Relaxed surfaces of CSY2 (P63/mmc)

Miller indices refer to the conventional cell with roughly a = 3.7 Å, c = 12.9 Å. A slab's termination, or an adsorbate's site, needn't be the most stable one. Unless it was free, the lattice is the bulk crystal's, which may come from another functional.

A (10-10) slab (8 C, 8 S and 16 Y atoms), relaxed in r2SCAN:
32
Lattice="3.7107 0 0 0 12.8972 0 0 0 29.2253" pbc="T T F"
S 1.855 9.673 7.757
Y 0 7.885 8.859
Y 0 11.461 8.859
C 1.855 6.645 9.968
C 1.855 12.701 9.968
Y 0 1.2 10.865
Y 0 5.249 10.865
S 0 9.673 10.953
S 1.855 3.224 11.639
Y 1.855 7.834 12.004
Y 1.855 11.512 12.004
C 0 0.001 13.038
C 0 6.448 13.038
Y 1.855 1.326 14.045
Y 1.855 5.123 14.045
S 1.855 9.673 14.208
S 0 3.224 15.017
Y 0 7.775 15.18
Y 0 11.571 15.18
C 1.855 -0.001 16.187
C 1.855 6.449 16.187
Y 0 1.385 17.222
Y 0 5.063 17.222
S 0 9.673 17.586
S 1.855 3.224 18.272
Y 1.855 7.648 18.36
Y 1.855 11.697 18.36
C 0 0.196 19.258
C 0 6.252 19.258
Y 1.855 1.436 20.366
Y 1.855 5.012 20.366
S 0 3.224 21.468

A (10-12) slab (8 C, 8 S and 16 Y atoms), relaxed in r2SCAN:
32
Lattice="3.7107 0 0 0 14.4099 0 0 0 27.0416" pbc="T T F"
Y 0 9.233 7.887
S 0 6.697 8.57
Y 1.855 4.483 9.003
C 1.855 9.845 9.14
C 0 2.998 9.42
Y 1.855 1.195 9.644
S 0 13.59 9.67
Y 1.855 7.888 10.579
Y 0 10.954 10.636
S 1.855 5.311 11.623
Y 0 3.136 11.785
C 1.855 1.466 12.117
C 0 8.665 12.067
Y 0 14.218 12.419
S 1.855 11.988 12.478
Y 0 6.513 13.455
Y 1.855 9.407 13.586
Y 1.855 1.702 14.622
S 0 3.932 14.564
C 0 0.045 14.924
C 1.855 7.255 14.975
Y 1.855 12.784 15.257
S 0 10.609 15.418
Y 1.855 4.966 16.405
Y 0 8.032 16.463
Y 0 0.315 17.398
S 1.855 2.33 17.371
C 1.855 12.922 17.622
C 0 6.075 17.902
Y 0 11.437 18.039
S 1.855 9.223 18.471
Y 1.855 6.687 19.155

A (20-21) slab (14 C, 14 S and 28 Y atoms), relaxed in r2SCAN with the first 25 atoms held:
56
Lattice="3.7107 0 0 1.8553 25.9937 0 0 0 28.6199" pbc="T T F"
Y 1.855 19.865 11.967
C 3.711 12.004 12.068
Y 1.855 4.142 12.168
Y 1.855 23.604 12.433
S 1.855 8.672 12.732
C 3.711 18.403 12.865
S 3.711 2.14 12.998
Y 1.855 13.201 13.296
Y 3.711 6.67 13.562
C 3.711 24.802 13.662
Y 1.855 16.94 13.762
Y 3.711 10.409 14.028
S 1.855 21.47 14.326
C 1.855 5.207 14.459
S 3.711 14.938 14.592
Y 3.711 0.006 14.891
Y 3.711 19.468 15.156
C 1.855 11.606 15.256
Y 3.711 3.745 15.356
Y 3.711 23.207 15.622
S 3.711 8.274 15.921
C 1.855 18.006 16.054
S 1.855 1.743 16.187
Y 3.711 12.804 16.485
Y 1.855 6.272 16.751
Y 3.711 11.151 7.9
S 1.855 22.275 7.997
C 1.855 12.118 8.94
Y 3.711 20.364 8.867
Y 3.711 23.938 9.329
S 3.711 8.971 9.426
C 1.855 18.936 9.797
Y 3.711 13.481 10.178
Y 1.855 7.01 10.488
Y 3.711 17.484 10.552
C 1.855 25.054 10.574
Y 1.855 10.7 10.895
S 1.855 15.309 11.095
S 3.711 21.867 11.144
C 3.711 5.71 11.369
Y 1.855 0.272 11.727
C 1.855 24.608 16.73
Y 3.711 16.559 16.934
Y 1.855 10.121 17.239
C 3.711 4.775 17.474
S 3.711 20.926 17.521
S 1.855 14.525 17.726
Y 3.711 25.651 17.973
C 3.711 11.334 18.301
Y 1.855 19.105 18.296
Y 1.855 3.311 18.432
C 3.711 17.444 19.11
S 3.711 1.421 19.275
Y 1.855 12.518 19.591
Y 1.855 16.123 20.004
S 3.711 14.11 20.866

A (10-11) slab (8 C, 8 S and 16 Y atoms), relaxed in r2SCAN with the first 15 atoms held:
32
Lattice="3.7107 0 0 1.8553 13.2915 0 0 0 28.8764" pbc="T T F"
S 3.711 1.057 11.872
C 3.711 10.961 12.132
S 1.855 7.573 12.391
Y 3.711 5.486 12.975
Y 1.855 12.002 13.495
C 1.855 3.926 13.691
Y 3.711 9.142 13.886
Y 3.711 2.367 14.406
S 1.855 0.28 14.99
C 1.855 10.184 15.25
S 3.711 6.796 15.51
Y 1.855 4.709 16.094
Y 3.711 11.225 16.613
C 3.711 3.149 16.809
Y 1.855 8.365 17.005
Y 3.711 10.696 7.933
S 3.711 8.308 9.131
C 1.855 11.53 9.096
Y 1.855 6.23 9.972
Y 3.711 12.674 10.507
C 3.711 4.816 10.696
Y 1.855 9.822 10.832
Y 1.855 3.222 11.376
Y 1.855 1.588 17.504
S 1.855 12.798 18.047
C 3.711 9.595 18.233
S 1.855 5.873 18.594
Y 3.711 3.961 19.173
Y 1.855 10.513 19.615
C 1.855 2.237 19.765
Y 3.711 0.762 20.502
S 3.711 12.014 21.104
